Relaxed structures: amorphous In60Ga24Al8Zn8 oxide

A learned potential made each cell by melting and quenching, and DFT then relaxed it at 0 K.

A cell of the glass, with its volume free (Al3Ga10In25O60Zn3), relaxed in r2SCAN+rVV10:
101
Lattice="10.8292 0 0 0 10.8292 0 0 0 10.8292" pbc="T T T"
O 2.773 0.845 0.109
O 7.513 3.317 0.247
O 8.192 0.098 0.485
O 1.991 4.017 0.488
O 10.404 2.242 0.808
O 10.188 8.102 0.769
O 4.876 8.207 0.786
Al 0.595 9.341 0.817
In 3.535 2.602 0.85
In 3.966 10.173 0.907
O 5.636 0.784 1.11
O 7.516 7.768 1.051
Ga 6.317 4.444 1.168
O 10.069 5.464 1.222
O 2.175 8.768 1.258
In 9.026 3.594 1.819
O 2.993 6.15 1.909
O 4.911 3.631 1.999
O 0.213 10.546 2.034
Ga 7.239 0.561 2.081
In 1.244 4.923 2.292
Ga 0.473 1.619 2.36
In 9.249 7.097 2.426
O 2.27 1.962 2.452
O 7.482 5.018 2.518
In 5.961 8.315 2.563
O 8.221 1.892 2.883
O 4.259 9.593 2.999
In 2.677 7.922 3.136
O 10.689 3.506 3.21
O 0.656 6.692 3.309
In 4.246 5.01 3.365
O 6.92 10.159 3.461
O 7.462 7.421 3.671
Ga 0.167 10.019 3.844
O 4.57 7.06 3.87
O 9.717 8.714 3.878
O 2.561 4.2 4.193
O 0.406 0.958 4.281
In 2.682 1.919 4.449
O 4.782 2.003 4.37
Al 7.32 5.763 4.364
O 9.057 5.565 4.605
O 1.456 8.846 4.644
Zn 8.544 1.592 4.737
In 5.176 10.775 4.706
O 5.911 4.693 4.754
Ga 10.188 4.15 4.946
In 8.043 9.047 5.124
O 3.159 0.023 5.164
In 0.057 7.118 5.31
Ga 5.722 3.035 5.57
O 9.166 0.035 5.876
O 6.966 1.758 5.889
O 9.562 2.79 5.958
O 0.493 5.164 5.968
O 6.83 6.812 5.975
In 4.824 7.007 5.959
O 1.838 2.553 6.227
Ga 2.167 4.366 6.175
Ga 2.367 9.545 6.168
O 3.195 5.909 6.346
O 6.392 9.833 6.287
In 0.15 1.364 6.539
O 9.299 7.97 6.54
O 3.901 8.674 6.708
O 1.208 7.712 7.148
O 4.935 3.235 7.247
O 1.033 10.359 7.218
In 7.714 0.496 7.401
O 3.655 0.581 7.824
In 7.819 7.009 7.77
Ga 2.257 6.451 8.056
In 10.542 8.867 8.095
O 2.286 4.525 8.199
Al 4.722 1.835 8.325
In 4.988 9.593 8.25
O 6.939 5.201 8.368
O 6.042 0.655 8.738
O 8.966 10.155 8.733
O 0.545 1.736 8.778
In 4.799 4.731 8.845
O 8.398 1.931 8.893
O 3.955 6.643 8.899
O 6.637 8.352 8.989
In 2.11 0.133 9.107
In 8.294 3.922 9.134
O 9.311 7.397 9.247
O 10.128 4.758 9.402
In 1.025 3.615 9.563
O 3.467 9.323 9.689
O 4.637 2.825 9.802
O 1.34 6.762 9.818
O 0.422 10.003 10.028
In 9.848 0.911 10.084
Zn 6.725 1.477 10.401
Ga 10.433 6.396 10.408
In 8.346 8.987 10.431
Zn 6.128 7.211 10.484
O 5.474 5.479 10.772
In 3.151 7.228 10.823

A cell of the glass, with its volume free (Al4Ga10In24O60Zn3), relaxed in r2SCAN+rVV10:
101
Lattice="10.8093 0 0 0 10.8093 0 0 0 10.8093" pbc="T T T"
In 3.484 1.794 0.157
Ga 1.929 9.658 0.213
O 1.625 5.913 0.422
O 9.178 2.662 0.452
O 4.649 6.246 0.451
O 3.38 3.837 0.652
In 10.805 1.476 0.809
O 7.096 7.887 0.81
O 6.691 1.06 0.903
O 9.081 5.64 1.104
O 0.788 8.736 1.3
O 3.571 8.976 1.339
In 7.613 9.981 1.291
O 1.761 0.464 1.383
In 10.789 6.851 1.433
O 6.839 4.008 1.526
O 0.762 3.499 1.649
Ga 8.774 3.936 1.709
In 6.456 6.158 1.701
O 9.554 0.052 1.859
O 4.205 1.228 2.031
In 3.074 5.396 2
In 5.901 2.369 2.502
Al 2.803 0.546 2.807
O 4.583 6.354 3.045
O 9.828 7.897 3.024
O 1.381 5.975 3.128
Zn 3.985 8.311 3.106
In 0.301 9.601 3.064
O 9.453 3.154 3.276
Ga 0.46 4.244 3.336
O 7.341 9.275 3.301
Zn 8.949 1.196 3.352
O 7.268 6.384 3.549
O 2.538 9.789 3.535
O 4.606 3.475 3.835
Al 8.257 7.798 3.784
O 7.04 1.279 3.855
O 2.224 1.585 4.106
O 9.937 5.361 4.225
O 10.354 0.276 4.418
In 5.647 5.264 4.612
O 7.231 3.852 4.718
In 6.191 10.202 4.803
Ga 3.759 2.262 4.934
O 4.733 8.628 4.897
O 1.278 3.841 4.987
Al 8.94 4.171 5.045
In 0.408 6.689 5.062
O 0.897 8.661 5.122
O 4.477 0.557 5.214
In 0.567 1.894 5.472
O 8.841 8.075 5.471
Ga 7.419 2.102 5.6
In 2.848 9.839 5.588
O 9.298 2.502 5.777
O 4.048 5.557 6.04
In 10.174 9.772 6.027
O 7.658 0.242 6.061
O 6.68 6.481 6.164
O 1.239 0.099 6.649
O 8.943 4.826 6.735
O 3.491 2.639 6.773
In 2.312 4.492 6.803
In 4.818 7.378 6.773
Al 7.925 7.628 6.896
O 6.432 2.929 7.012
O 1.148 6.264 6.958
O 3.531 8.945 7.334
O 0.739 2.69 7.462
O 6.642 8.749 7.47
In 7.006 4.956 7.602
Ga 4.98 2.143 7.777
O 9.374 9.294 7.801
In 9.645 3.362 8.079
In 7.587 10.646 8.089
O 5.5 0.432 8.151
O 8.228 6.782 8.438
In 1.321 0.984 8.54
O 5.476 6.174 8.622
O 8.601 1.573 8.706
Ga 4.271 9.968 8.653
O 2.555 4.846 8.903
In 1.218 6.592 9.052
O 7.803 4.217 9.378
O 10.723 4.692 9.444
O 3.035 0.165 9.64
O 5.02 2.746 9.577
In 6.847 7.841 9.561
Ga 9.885 9.201 9.601
In 4.414 4.781 9.779
O 2.429 8.223 9.773
Zn 9.106 5.718 9.911
O 5.158 8.951 9.859
O 10.336 7.475 10.038
O 8.123 9.716 10.026
O 0.351 10.511 9.959
O 1.471 2.297 10.192
In 7.36 2.363 10.237
Ga 1.318 4.124 10.64
Ga 3.972 7.884 10.77

A cell of the glass, with its volume free (Al3Ga9In24O58Zn4), relaxed in r2SCAN+rVV10:
98
Lattice="10.661 0 0 0 10.661 0 0 0 10.661" pbc="T T T"
O 2.621 6.016 0.019
In 8.095 10.194 0.058
O 4.866 3.923 0.25
O 3.696 1.574 0.53
O 8.097 4.608 0.466
Zn 6.243 5.134 0.495
Zn 0.061 7.978 0.481
In 4.669 10.45 0.469
O 2.004 3.699 0.762
O 10.328 6.013 0.76
O 8.008 7.564 0.81
O 9.914 9.67 0.805
O 7.754 1.429 1.056
In 1.715 1.69 1.281
O 6.406 9.845 1.304
O 3.976 8.598 1.386
In 8.98 2.948 1.618
In 1.626 5.651 1.798
In 6.035 7.762 1.834
Ga 3.948 3.653 1.859
Ga 8.592 6.085 1.869
O 1.208 7.713 2.239
O 1.771 10.527 2.275
O 6.621 5.764 2.429
O 10.597 1.869 2.504
O 3.679 5.373 2.564
Ga 2.577 8.917 2.564
O 5.377 2.777 2.745
In 10.315 10.408 2.661
In 6.728 0.877 2.816
O 8.966 4.545 2.959
O 2.715 2.867 3.185
O 8.346 10.287 3.431
O 4.899 0.214 3.569
O 9.143 6.994 3.631
In 6.523 4.162 3.872
O 1.142 5.376 3.854
O 6.347 8.216 3.916
O 7.634 2.346 4.056
Zn 0.931 2.632 4.081
Ga 8.379 8.649 4.25
In 0.684 7.307 4.44
O 2.817 8.747 4.397
O 10.53 9.186 4.386
In 4.105 1.847 4.543
In 3.13 4.876 4.507
Zn 4.729 9.29 4.551
Ga 9.322 5.203 4.671
O 10.167 3.429 5.121
O 1.959 1.337 5.163
O 4.881 3.799 5.251
O 7.576 5.2 5.537
O 4.263 6.366 5.554
In 8.727 1.882 5.71
In 1.158 10.144 5.733
In 6.333 7.175 5.777
O 8.026 8.425 6.037
O 10.314 6.048 6.112
O 9.94 0.334 6.34
O 2.396 4.087 6.369
O 1.498 7.974 6.483
O 4.816 8.823 6.501
O 4.381 1.318 6.621
Ga 3.34 7.629 6.593
O 7.172 0.744 6.911
In 0.278 4.167 6.936
In 2.497 1.967 7.187
O 8.644 3.365 7.347
In 4.478 4.761 7.267
Al 7.554 4.869 7.444
In 8.582 9.867 7.478
O 2.051 10.551 7.547
O 6.398 6.316 7.634
In 5.305 10.471 7.748
O 0.643 2.434 7.977
In 0.229 7.174 8.01
O 3.439 6.493 8.089
O 6.195 3.847 8.161
In 7.338 2.118 8.534
O 8.672 5.674 8.653
O 9.368 8.353 8.716
O 3.35 3.351 8.785
O 0.641 5.183 8.825
O 6.909 9.433 8.984
O 8.953 0.832 9.136
Ga 1.889 9.979 9.246
Al 10.486 1.721 9.331
In 7.438 7.352 9.309
O 5.588 1.276 9.413
O 3.817 9.631 9.388
O 1.393 8.25 9.613
Ga 2.201 4.537 9.723
Al 4.501 2.572 9.92
In 3.694 7.521 9.93
Ga 9.665 4.865 10.014
O 1.1 0.759 10.104
O 10.098 3.068 10.404
O 5.642 6.923 10.478

A cell of the glass, with its volume free (Al3Ga10In25O60Zn3), relaxed in r2SCAN+rVV10:
101
Lattice="10.9108 0 0 0 10.9108 0 0 0 10.9108" pbc="T T T"
Ga 5.854 0.492 0.074
O 2.339 1.155 0.071
In 4.153 7.919 0.154
O 7.615 0.031 0.354
Zn 8.96 4.294 0.438
O 2.744 9.434 0.423
In 7.433 7.575 0.563
In 5.718 4.263 0.962
Ga 2.698 5.367 1.109
O 5.752 8.858 1.067
O 3.704 3.812 1.529
O 0.204 8.192 1.507
O 4.811 0.482 1.589
O 0.895 2.478 1.704
O 6.679 5.991 1.708
O 3.143 7.056 1.832
In 3.066 1.722 1.945
O 8.529 8.45 2.072
O 9.242 1.459 2.305
O 9.207 4.41 2.318
In 2.066 8.9 2.295
In 8.323 10.52 2.271
Ga 0.062 3.936 2.489
O 1.328 5.196 2.484
Ga 5.236 9.879 2.542
O 6.529 3.259 2.715
O 1.914 0.031 2.836
Al 10.137 8.275 3.008
In 0.151 1.013 3.295
In 7.817 5.957 3.429
O 6.676 10.455 3.543
O 9.976 10.012 3.568
In 8.368 2.772 3.67
O 4.001 9.237 3.75
Zn 5.071 2.948 3.794
O 3.672 1.738 3.913
O 0.905 8.32 3.975
O 10.75 3.005 4.114
In 1.606 6.438 4.067
O 9.493 7.017 4.124
O 3.423 6.108 4.849
O 6.301 6.625 4.756
In 2.971 10.851 4.832
O 8.176 4.409 4.956
O 8.878 1.14 5.193
In 4.655 7.751 5.316
O 1.025 0.543 5.4
In 7.09 10.604 5.534
O 0.537 5.537 5.631
In 10.269 10.197 5.648
O 5.059 3.575 5.651
Ga 0.4 3.721 5.692
O 2.082 3.137 6.235
In 6.623 5.081 6.206
In 9.84 6.745 6.22
O 3.035 8.829 6.313
O 8.495 9.306 6.312
In 3.375 4.725 6.357
O 6.64 1.429 6.484
O 3.929 0.755 6.559
Al 5.061 2.095 6.655
O 5.774 9.211 6.657
O 0.09 8.439 6.837
In 8.621 2.157 7.07
O 7.959 6.602 7.089
O 10.501 3.085 7.225
O 4.97 5.92 7.251
In 1.211 1.465 7.377
Zn 1.891 7.77 7.56
O 10.342 0.25 7.663
O 7.471 3.893 7.813
In 7.305 8.466 7.891
In 4.08 9.888 7.852
O 2.371 5.809 7.961
O 4.991 2.856 8.251
Ga 10.396 9.413 8.333
O 10.28 6.061 8.378
O 2.297 0.041 8.574
Ga 4.07 6.211 8.812
In 0.729 4.571 8.882
O 7.947 1.621 9.026
In 8.229 5.638 8.974
O 3.754 8.05 8.981
O 1.751 2.74 9.092
Al 6.644 2.926 9.205
O 8.776 9.425 9.225
O 5 0.011 9.424
O 0.794 8.734 9.444
In 3.679 1.765 9.475
O 6.766 7.272 9.506
Ga 8.881 0.304 9.921
Ga 1.609 10.347 10.232
O 10.36 3.487 10.306
O 7.262 4.222 10.344
O 10.722 0.419 10.469
O 5.58 2.345 10.637
O 1.464 5.622 10.627
O 4.339 5.746 10.583
Ga 0.636 2.134 10.743
In 0.064 7.145 10.675
O 9.093 6.309 10.857

A cell of the glass, with its volume free (Al3Ga10In25O60Zn3), relaxed in r2SCAN+rVV10:
101
Lattice="10.893 0 0 0 10.893 0 0 0 10.893" pbc="T T T"
Ga 9.654 7.855 0.016
O 0.862 2.169 0.265
O 3.888 4.501 0.337
O 5.051 9.772 0.655
O 2.239 10.333 0.667
O 4.97 2.024 1.184
Al 1.62 8.791 1.176
O 10.127 6.634 1.339
O 6.65 4.332 1.419
O 2.747 7.396 1.391
O 10.118 0.17 1.508
Ga 8.439 0.977 1.522
O 1.306 4.436 1.717
Ga 6.362 6.133 1.704
Zn 5.219 0.291 2.018
O 7.267 7.676 2.055
In 0.28 2.645 2.221
In 4.503 3.732 2.273
O 7.161 10.848 2.376
O 9.073 2.459 2.545
In 1.009 6.329 2.47
O 0.886 8.716 2.722
Zn 7.622 3.555 3.046
O 5.013 5.848 3.01
In 8.991 7.006 3.007
Al 7.152 9.253 3.195
In 3.848 7.611 3.279
O 5.389 8.93 3.281
O 8.865 8.934 3.534
In 10.416 10.193 3.487
O 0.775 1.091 3.648
O 4.261 0.495 3.769
O 3.261 3.031 3.812
O 7.943 5.383 3.869
O 5.869 3.313 4.028
O 2.39 6.315 4.143
O 0.294 3.788 4.202
O 10.675 6.698 4.236
In 2.298 0.067 4.603
O 3.027 8.958 4.708
Ga 4.637 2.047 4.831
O 9.159 0.499 4.907
In 2.194 4.372 4.921
In 6.041 5.304 4.961
In 10.367 2.093 5.143
O 7.057 9.567 5.117
In 9.736 5.139 5.238
In 4.974 9.822 5.161
O 0.604 9.782 5.433
In 1.308 7.738 5.537
O 8.836 3.364 5.712
O 5.931 0.979 5.902
O 5.621 7.12 5.93
Ga 7.729 0.319 6.02
O 3.293 1.227 6.12
O 3.725 4.289 6.423
O 0.73 5.378 6.513
O 8.668 6.444 6.564
O 6.572 4.263 6.662
In 7.507 8.157 6.658
O 0.374 1.487 6.91
O 2.733 7.358 7.142
O 4.841 9.498 7.19
Al 8.029 3.467 7.31
O 8.478 9.971 7.316
In 10.526 10.285 7.279
Ga 4.633 7.641 7.539
O 0.032 7.996 7.549
O 7.818 1.725 7.644
In 2.418 5.242 7.798
In 5.28 0.664 7.904
In 2.259 1.356 7.929
Ga 5.217 4.251 7.884
In 10.1 6.089 8.069
O 9.453 4.081 8.236
Zn 10.596 2.601 8.501
O 4.44 5.862 8.528
O 6.499 7.705 8.514
O 1.282 10.371 8.633
O 4.997 2.645 8.723
O 1.683 3.279 8.664
In 1.656 8.262 8.824
O 3.655 0.553 9.207
Ga 8.137 0.721 9.235
O 9.968 0.803 9.165
O 6.825 4.425 9.19
O 6.562 10.7 9.261
Ga 7.094 6.189 9.464
O 3.603 8.39 9.599
O 1.741 5.973 9.665
O 8.902 6.628 9.702
In 6.599 8.976 10.447
Ga 3.689 10.127 10.417
In 0.4 0.154 10.649
In 6.087 2.974 10.604
In 3.791 6.489 10.552
In 1.93 3.905 10.683
O 0.501 8.576 10.672
O 8.583 9.301 10.744
O 7.827 1.731 10.818
O 5.923 6.794 10.884

A cell of the glass, with its volume free (Al4Ga10In24O60Zn3), relaxed in r2SCAN+rVV10:
101
Lattice="10.7969 0 0 0 10.7969 0 0 0 10.7969" pbc="T T T"
O 7.041 5.268 0.386
Ga 4.292 2.099 0.505
O 1.169 6.619 0.488
O 9.267 1.196 0.635
O 3.172 8.884 0.574
O 7.119 10.075 0.948
O 6.003 2.573 1.022
O 9.259 4.049 1.304
O 9.482 7.246 1.295
O 0.237 9.917 1.297
In 5.252 9.099 1.367
Al 1.601 0.564 1.633
O 3.375 1.09 1.718
O 2.723 4.193 1.795
In 1.433 8.266 1.938
In 8.972 9.34 1.918
In 7.059 4.05 2.088
In 3.907 5.837 2.106
O 5.471 7.178 2.106
O 0.819 2.031 2.159
Ga 9.638 5.666 2.175
In 9.625 2.049 2.554
O 1.943 10.361 3.128
O 0.327 5.431 3.224
O 5.417 4.825 3.312
O 2.681 7.178 3.263
In 1.436 3.64 3.366
O 8.177 5.512 3.39
O 7.786 8.436 3.393
O 4.7 9.57 3.364
O 7.906 2.69 3.518
O 9.24 0.092 3.568
O 0.002 8.279 3.602
In 3.788 0.622 3.758
In 6.504 6.769 3.871
O 5.573 1.559 4.259
Ga 3.658 8.382 4.317
O 10.448 3.069 4.445
O 2.948 2.684 4.483
In 7.461 0.865 4.633
In 0.49 10.035 4.645
In 5.07 3.452 4.832
In 0.749 6.781 4.787
In 8.9 4.381 5.026
Ga 8.463 8.681 5.054
O 4.815 7.306 5.324
O 2.341 8.932 5.53
O 1.862 5.459 5.837
O 7.553 7.13 5.789
O 3.56 0.472 5.92
O 0.818 0.789 5.894
O 6.997 4.018 5.88
O 7.263 9.906 5.855
Ga 2.349 1.835 6.063
Zn 10.251 2.01 6.129
O 10.04 5.974 6.112
O 9.893 9.18 6.121
O 8.376 1.445 6.53
O 4.319 4.355 6.52
In 3.421 6.24 6.949
In 6.07 8.21 6.917
Al 3.147 9.77 7.019
O 9.675 3.589 7.107
Ga 5.911 4.563 7.41
O 4.912 9.751 7.432
O 1.757 2.811 7.473
In 0.618 4.687 7.488
In 8.769 10.369 7.522
In 8.682 6.552 7.586
Ga 7.95 2.972 7.69
O 3.024 8.123 7.871
O 6.07 2.665 8.008
O 5.346 6.357 7.999
In 5.277 0.794 8.164
O 7.528 4.921 8.32
O 7.808 8.361 8.259
O 2.856 0.278 8.36
O 2.044 5.571 8.704
O 10.194 0.576 8.887
O 7.255 0.002 9.016
Ga 1.941 1.883 9.117
O 9.827 5.965 9.272
O 8.407 2.707 9.52
O 0.678 8.555 9.506
O 0.529 3.101 9.827
In 2.503 7.477 9.754
Al 7.418 9.21 9.903
Al 9.952 2.006 9.989
O 3.274 2.911 10.006
In 5.745 6.314 10.09
Zn 3.243 10.364 10.15
Zn 8.583 4.638 10.181
O 5.923 8.344 10.242
Ga 0.002 10.136 10.183
O 4.945 0.618 10.27
Ga 10.304 7.35 10.41
O 9.129 9.078 10.407
O 1.521 0.595 10.576
In 2.026 4.557 10.619
In 7.205 1.223 10.791
O 3.809 6.001 10.75
